Relaxed structures: Pmc21 ScAlN2(010) [wurtzite (10-10)] on Cc BiScO3(010)

6 cells of ScAlN2(010) on 1 of BiScO3(010), with [100] along [100]; the film is strained by −0.9% and −3.5% in the plane and +2.4% along its normal. The learned potential PET-MAD placed the film on the substrate, for up to three pairs of terminations. DFT then relaxed up to 6 Å on each side of the interface, with the rest of the substrate held and the rest of the film rigid, and the same atoms of each slab alone.

The interface (48 Al, 28 Bi, 96 N, 84 O and 76 Sc atoms), relaxed in r2SCAN+rVV10:
332
Lattice="9.8554 0 0 3.1643 9.5394 0 0 0 57.6" pbc="T T F"
O 7.744 7.409 7.004
O 2.59 7.514 7.054
O 6.696 0.191 7.338
O 5.26 9.184 7.367
O 3.398 2.335 7.8
Bi 4.428 7.354 7.891
Bi 7.872 9.281 7.851
O 6.529 4.521 8.051
Sc 11.245 8.618 8.191
Sc 7.896 6.057 8.378
Sc 1.803 1.287 8.45
Sc 4.739 3.571 8.518
Bi 7.828 2.641 8.594
O 9.546 0.689 8.693
Bi 11.278 4.926 8.716
O 10.018 6.947 8.79
O 9.033 4.473 9.194
O 3.651 4.884 9.53
O 5.853 2.31 9.595
O 1.302 2.957 9.711
O 3.156 7.679 9.784
O 7.553 7.339 9.944
O 2.153 0.262 10.162
O 10.587 9.199 10.21
Bi 9.796 0.09 10.753
O 8.321 2.323 10.758
O 11.109 5.437 10.836
Bi 9.661 7.333 10.902
Sc 9.81 3.663 11.166
Sc 3.261 6.061 11.202
Sc 6.537 1.275 11.257
Sc 6.406 8.463 11.289
Bi 3.117 2.504 11.533
O 4.633 0.48 11.644
Bi 6.526 4.78 11.63
O 5.16 6.797 11.681
O 8.568 4.82 12.436
O 1.119 2.531 12.47
O 6.078 2.873 12.514
O 3.684 4.45 12.458
O 7.661 7.643 12.847
O 6.986 0.05 12.924
O 2.702 7.301 12.89
O 5.266 9.22 12.902
O 3.53 2.054 13.728
O 6.171 5.288 13.731
Bi 4.948 0.025 13.777
Bi 4.718 7.301 13.794
Sc 1.598 1.283 14.136
Sc 4.845 3.665 14.099
Sc 8.108 6.053 14.119
Sc 11.355 8.434 14.157
O 9.517 0.518 14.525
Bi 8.063 2.531 14.462
Bi 1.602 4.795 14.479
O 10.04 6.824 14.528
O 3.641 4.82 15.332
O 6.047 2.531 15.365
O 1.151 2.873 15.409
O 8.611 4.45 15.354
O 2.733 7.643 15.742
O 2.059 0.05 15.819
O 7.629 7.301 15.786
O 10.193 9.22 15.797
O 8.457 2.054 16.624
O 11.099 5.288 16.627
Bi 0.02 0.025 16.673
Bi 9.646 7.301 16.69
Sc 6.526 1.283 17.032
Sc 9.773 3.665 16.994
Sc 3.18 6.053 17.015
Sc 6.427 8.434 17.053
O 4.589 0.518 17.421
Bi 3.136 2.531 17.358
Bi 6.53 4.795 17.374
O 5.112 6.824 17.423
O 3.684 4.45 18.25
O 8.568 4.82 18.228
O 1.119 2.531 18.261
O 6.078 2.873 18.305
O 7.661 7.643 18.638
O 6.986 0.05 18.715
O 2.702 7.301 18.682
O 5.266 9.22 18.693
O 3.53 2.054 19.519
O 6.171 5.288 19.522
Bi 4.948 0.025 19.569
Bi 4.718 7.301 19.585
Sc 1.598 1.283 19.928
Sc 4.845 3.665 19.89
Sc 8.108 6.053 19.911
Sc 11.355 8.434 19.948
O 9.517 0.518 20.316
Bi 8.063 2.531 20.253
Bi 1.602 4.795 20.27
O 10.04 6.824 20.319
O 8.611 4.45 21.145
O 3.641 4.82 21.123
O 6.047 2.531 21.157
O 1.151 2.873 21.201
O 2.862 7.609 21.359
O 7.442 7.236 21.538
O 2.077 0.138 21.685
O 10.382 9.171 21.718
O 8.472 2.07 22.402
O 11.08 5.274 22.351
Bi 12.988 9.478 22.429
Bi 9.802 7.173 22.503
Sc 6.468 8.429 22.743
Sc 6.53 1.293 22.842
Sc 9.806 3.592 22.841
Sc 3.158 6.119 22.811
Bi 6.689 4.87 23.035
Bi 3.038 2.608 23.221
O 4.612 0.405 23.286
O 4.755 7.415 23.425
O 6.14 3.011 23.868
O 8.645 5.019 23.928
O 11.709 7.341 23.858
O 1.127 2.501 24.111
O 3.649 4.574 24.06
O 7.02 0.418 24.674
O 7.106 7.727 24.728
O 6.27 5.374 25.206
O 3.627 2.083 25.334
Sc 11.051 8.334 25.392
Bi 4.872 0.076 25.494
Sc 5.017 3.682 25.482
Bi 5.095 7.269 25.611
Sc 8.221 5.939 25.77
O 9.379 7.655 26.29
Bi 8.245 2.186 26.415
O 5.653 9.238 26.476
Sc 2.062 1.748 26.581
Bi 2.246 5.562 26.62
O 12.529 8.544 26.592
O 8.657 4.264 26.662
O 6.333 2.939 26.763
O 4.022 4.466 27.043
O 1.438 3.63 27.067
N 9.12 1.533 28.516
Sc 5.837 4.135 28.461
N 2.6 1.487 28.624
N 5.851 6.311 28.573
Sc 9.155 8.557 28.555
Sc 5.819 8.763 28.578
Sc 12.384 8.884 28.559
N 5.951 1.069 28.719
Sc 9.233 4.177 28.654
N 2.508 6.066 28.709
Sc 2.672 3.808 28.827
N 9.138 6.214 28.818
Al 4.386 1.606 29.59
Al 0.927 1.786 29.635
Al 7.447 1.776 29.586
Al 4.213 6.535 29.551
Al 7.455 6.517 29.619
N 7.48 3.677 29.669
Al 10.774 6.497 29.699
N 4.153 8.435 29.687
N 7.449 8.421 29.712
N 10.814 8.367 29.731
N 4.409 3.508 29.781
N 10.805 3.627 29.869
N 4.208 5.998 31.34
N 0.964 1.216 31.389
N 4.263 1.211 31.424
N 7.564 1.259 31.384
N 7.467 6.026 31.42
Al 4.274 4.1 31.528
Al 7.501 4.129 31.489
N 10.796 6.017 31.488
Al 4.158 8.883 31.514
Al 7.454 8.875 31.524
Al 10.746 8.905 31.511
Al 10.801 4.138 31.615
Sc 2.619 1.612 32.533
Sc 5.911 1.619 32.539
Sc 9.186 1.632 32.541
N 2.621 3.783 32.505
N 5.889 3.791 32.505
N 9.135 3.797 32.505
Sc 5.828 6.389 32.537
N 5.796 8.551 32.483
N 9.107 8.565 32.485
N 12.385 8.563 32.489
Sc 2.594 6.403 32.552
Sc 9.117 6.403 32.557
Sc 2.589 4.006 34.634
Sc 5.874 4.006 34.634
Sc 9.159 4.006 34.634
Sc 5.813 8.775 34.634
Sc 9.099 8.775 34.634
Sc 12.384 8.775 34.634
N 2.616 1.412 34.686
N 5.901 1.412 34.686
N 9.186 1.412 34.686
N 2.555 6.182 34.686
N 5.84 6.182 34.686
N 9.126 6.182 34.686
Al 0.972 1.732 35.655
Al 4.257 1.732 35.655
Al 7.542 1.732 35.655
Al 4.197 6.502 35.655
Al 7.482 6.502 35.655
Al 10.767 6.502 35.655
N 4.235 3.62 35.776
N 7.52 3.62 35.776
N 10.806 3.62 35.776
N 4.175 8.389 35.776
N 7.46 8.389 35.776
N 10.745 8.389 35.776
N 0.98 1.236 37.447
N 4.265 1.236 37.447
N 7.55 1.236 37.447
N 4.204 6.005 37.447
N 7.489 6.005 37.447
N 10.775 6.005 37.447
Al 4.228 4.116 37.57
Al 7.513 4.116 37.57
Al 10.798 4.116 37.57
Al 4.167 8.886 37.57
Al 7.452 8.886 37.57
Al 10.738 8.886 37.57
N 2.586 3.801 38.539
N 5.871 3.801 38.539
N 9.156 3.801 38.539
N 5.81 8.57 38.539
N 9.095 8.57 38.539
N 12.381 8.57 38.539
Sc 2.619 1.619 38.591
Sc 5.904 1.619 38.591
Sc 9.189 1.619 38.591
Sc 2.558 6.389 38.591
Sc 5.843 6.389 38.591
Sc 9.128 6.389 38.591
N 2.616 1.412 40.741
N 5.901 1.412 40.741
N 9.186 1.412 40.741
Sc 2.589 4.006 40.688
Sc 5.874 4.006 40.688
Sc 9.159 4.006 40.688
N 2.555 6.182 40.741
N 5.84 6.182 40.741
N 9.126 6.182 40.741
Sc 5.813 8.775 40.688
Sc 9.099 8.775 40.688
Sc 12.384 8.775 40.688
Al 0.972 1.732 41.709
Al 4.257 1.732 41.709
Al 7.542 1.732 41.709
Al 4.197 6.502 41.709
Al 7.482 6.502 41.709
Al 10.767 6.502 41.709
N 4.235 3.62 41.831
N 7.52 3.62 41.831
N 10.806 3.62 41.831
N 4.175 8.389 41.831
N 7.46 8.389 41.831
N 10.745 8.389 41.831
N 0.98 1.236 43.501
N 4.265 1.236 43.501
N 7.55 1.236 43.501
N 4.204 6.005 43.501
N 7.489 6.005 43.501
N 10.775 6.005 43.501
Al 4.228 4.116 43.624
Al 7.513 4.116 43.624
Al 10.798 4.116 43.624
Al 4.167 8.886 43.624
Al 7.452 8.886 43.624
Al 10.738 8.886 43.624
Sc 2.619 1.619 44.645
Sc 5.904 1.619 44.645
Sc 9.189 1.619 44.645
N 2.586 3.801 44.594
N 5.871 3.801 44.594
N 9.156 3.801 44.594
Sc 2.558 6.389 44.645
Sc 5.843 6.389 44.645
Sc 9.128 6.389 44.645
N 5.81 8.57 44.594
N 9.095 8.57 44.594
N 12.381 8.57 44.594
Sc 2.589 4.005 46.735
Sc 5.874 4.005 46.735
Sc 9.159 4.005 46.735
Sc 5.814 8.775 46.735
Sc 9.099 8.775 46.735
Sc 12.384 8.775 46.735
N 2.614 1.413 46.784
N 5.899 1.413 46.784
N 9.185 1.413 46.784
N 2.554 6.182 46.784
N 5.839 6.182 46.784
N 9.124 6.182 46.784
Al 0.97 1.739 47.736
Al 4.256 1.739 47.736
Al 7.541 1.739 47.736
Al 4.195 6.508 47.736
Al 7.48 6.508 47.736
Al 10.765 6.508 47.736
N 4.234 3.623 47.861
N 7.519 3.623 47.861
N 10.804 3.623 47.861
N 4.173 8.393 47.861
N 7.459 8.393 47.861
N 10.744 8.393 47.861
N 0.977 1.229 49.539
N 4.263 1.229 49.539
N 7.548 1.229 49.539
N 4.202 5.999 49.539
N 7.487 5.999 49.539
N 10.773 5.999 49.539
Al 4.226 4.069 49.696
Al 7.511 4.069 49.696
Al 10.796 4.069 49.696
Al 4.165 8.838 49.696
Al 7.45 8.838 49.696
Al 10.735 8.838 49.696
Sc 2.616 1.633 50.617
Sc 5.901 1.633 50.617
Sc 9.186 1.633 50.617
N 2.583 3.728 50.597
N 5.868 3.728 50.597
N 9.153 3.728 50.597
Sc 2.555 6.403 50.617
Sc 5.841 6.403 50.617
Sc 9.126 6.403 50.617
N 5.808 8.498 50.597
N 9.093 8.498 50.597
N 12.378 8.498 50.597

The strained slab of Pmc21 ScAlN2(010) [wurtzite (10-10)] alone (48 Al, 96 N and 48 Sc atoms), relaxed in r2SCAN+rVV10:
192
Lattice="9.8554 0 0 3.1643 9.5394 0 0 0 35.84" pbc="T T F"
Sc 2.569 4.027 6.939
Sc 5.855 4.027 6.939
Sc 9.14 4.027 6.939
Sc 5.794 8.797 6.939
Sc 9.079 8.797 6.939
Sc 12.364 8.797 6.939
N 2.597 1.332 6.973
N 5.883 1.332 6.973
N 9.168 1.332 6.973
N 2.537 6.102 6.973
N 5.822 6.102 6.973
N 9.107 6.102 6.973
Al 0.954 1.688 7.862
Al 4.239 1.688 7.862
Al 7.525 1.688 7.862
Al 4.179 6.458 7.862
Al 7.464 6.458 7.862
Al 10.749 6.458 7.862
N 4.216 3.614 8.016
N 7.501 3.614 8.016
N 10.786 3.614 8.016
N 4.155 8.384 8.016
N 7.441 8.384 8.016
N 10.726 8.384 8.016
N 0.962 1.233 9.691
N 4.247 1.233 9.691
N 7.532 1.233 9.691
N 4.187 6.003 9.691
N 7.472 6.003 9.691
N 10.757 6.003 9.691
Al 4.208 4.122 9.824
Al 7.494 4.122 9.824
Al 10.779 4.122 9.824
Al 4.148 8.892 9.824
Al 7.433 8.892 9.824
Al 10.718 8.892 9.824
Sc 2.602 1.622 10.819
Sc 5.887 1.622 10.819
Sc 9.172 1.622 10.819
N 2.567 3.786 10.771
N 5.852 3.786 10.771
N 9.137 3.786 10.771
Sc 2.542 6.391 10.819
Sc 5.827 6.391 10.819
Sc 9.112 6.391 10.819
N 5.791 8.556 10.771
N 9.076 8.556 10.771
N 12.361 8.556 10.771
Sc 2.571 4.003 12.914
Sc 5.857 4.003 12.914
Sc 9.142 4.003 12.914
Sc 5.796 8.772 12.914
Sc 9.081 8.772 12.914
Sc 12.366 8.772 12.914
N 2.598 1.409 12.966
N 5.884 1.409 12.966
N 9.169 1.409 12.966
N 2.538 6.179 12.966
N 5.823 6.179 12.966
N 9.108 6.179 12.966
Al 0.955 1.729 13.935
Al 4.24 1.729 13.935
Al 7.525 1.729 13.935
Al 4.179 6.498 13.935
Al 7.465 6.498 13.935
Al 10.75 6.498 13.935
N 4.218 3.617 14.057
N 7.503 3.617 14.057
N 10.788 3.617 14.057
N 4.157 8.386 14.057
N 7.443 8.386 14.057
N 10.728 8.386 14.057
N 0.962 1.233 15.727
N 4.247 1.233 15.727
N 7.533 1.233 15.727
N 4.187 6.003 15.727
N 7.472 6.003 15.727
N 10.757 6.003 15.727
Al 4.21 4.113 15.85
Al 7.495 4.113 15.85
Al 10.781 4.113 15.85
Al 4.15 8.883 15.85
Al 7.435 8.883 15.85
Al 10.72 8.883 15.85
N 2.568 3.798 16.819
N 5.854 3.798 16.819
N 9.139 3.798 16.819
N 5.793 8.567 16.819
N 9.078 8.567 16.819
N 12.363 8.567 16.819
Sc 2.601 1.616 16.871
Sc 5.886 1.616 16.871
Sc 9.171 1.616 16.871
Sc 2.541 6.386 16.871
Sc 5.826 6.386 16.871
Sc 9.111 6.386 16.871
N 2.598 1.409 19.021
N 5.884 1.409 19.021
N 9.169 1.409 19.021
Sc 2.571 4.003 18.968
Sc 5.857 4.003 18.968
Sc 9.142 4.003 18.968
N 2.538 6.179 19.021
N 5.823 6.179 19.021
N 9.108 6.179 19.021
Sc 5.796 8.772 18.968
Sc 9.081 8.772 18.968
Sc 12.366 8.772 18.968
Al 0.955 1.729 19.989
Al 4.24 1.729 19.989
Al 7.525 1.729 19.989
Al 4.179 6.498 19.989
Al 7.465 6.498 19.989
Al 10.75 6.498 19.989
N 4.218 3.617 20.111
N 7.503 3.617 20.111
N 10.788 3.617 20.111
N 4.157 8.386 20.111
N 7.443 8.386 20.111
N 10.728 8.386 20.111
N 0.962 1.233 21.781
N 4.247 1.233 21.781
N 7.533 1.233 21.781
N 4.187 6.003 21.781
N 7.472 6.003 21.781
N 10.757 6.003 21.781
Al 4.21 4.113 21.904
Al 7.495 4.113 21.904
Al 10.781 4.113 21.904
Al 4.15 8.883 21.904
Al 7.435 8.883 21.904
Al 10.72 8.883 21.904
Sc 2.601 1.616 22.926
Sc 5.886 1.616 22.926
Sc 9.171 1.616 22.926
N 2.568 3.798 22.874
N 5.854 3.798 22.874
N 9.139 3.798 22.874
Sc 2.541 6.386 22.926
Sc 5.826 6.386 22.926
Sc 9.111 6.386 22.926
N 5.793 8.567 22.874
N 9.078 8.567 22.874
N 12.363 8.567 22.874
Sc 2.572 4.002 25.015
Sc 5.857 4.002 25.015
Sc 9.142 4.002 25.015
Sc 5.796 8.772 25.015
Sc 9.082 8.772 25.015
Sc 12.367 8.772 25.015
N 2.597 1.409 25.064
N 5.882 1.409 25.064
N 9.167 1.409 25.064
N 2.537 6.179 25.064
N 5.822 6.179 25.064
N 9.107 6.179 25.064
Al 0.953 1.736 26.016
Al 4.238 1.736 26.016
Al 7.523 1.736 26.016
Al 4.178 6.505 26.016
Al 7.463 6.505 26.016
Al 10.748 6.505 26.016
N 4.217 3.62 26.141
N 7.502 3.62 26.141
N 10.787 3.62 26.141
N 4.156 8.389 26.141
N 7.441 8.389 26.141
N 10.726 8.389 26.141
N 0.96 1.226 27.819
N 4.245 1.226 27.819
N 7.53 1.226 27.819
N 4.185 5.996 27.819
N 7.47 5.996 27.819
N 10.755 5.996 27.819
Al 4.208 4.066 27.976
Al 7.493 4.066 27.976
Al 10.779 4.066 27.976
Al 4.148 8.835 27.976
Al 7.433 8.835 27.976
Al 10.718 8.835 27.976
Sc 2.598 1.63 28.898
Sc 5.884 1.63 28.898
Sc 9.169 1.63 28.898
N 2.566 3.725 28.877
N 5.851 3.725 28.877
N 9.136 3.725 28.877
Sc 2.538 6.4 28.898
Sc 5.823 6.4 28.898
Sc 9.108 6.4 28.898
N 5.79 8.495 28.877
N 9.075 8.495 28.877
N 12.361 8.495 28.877
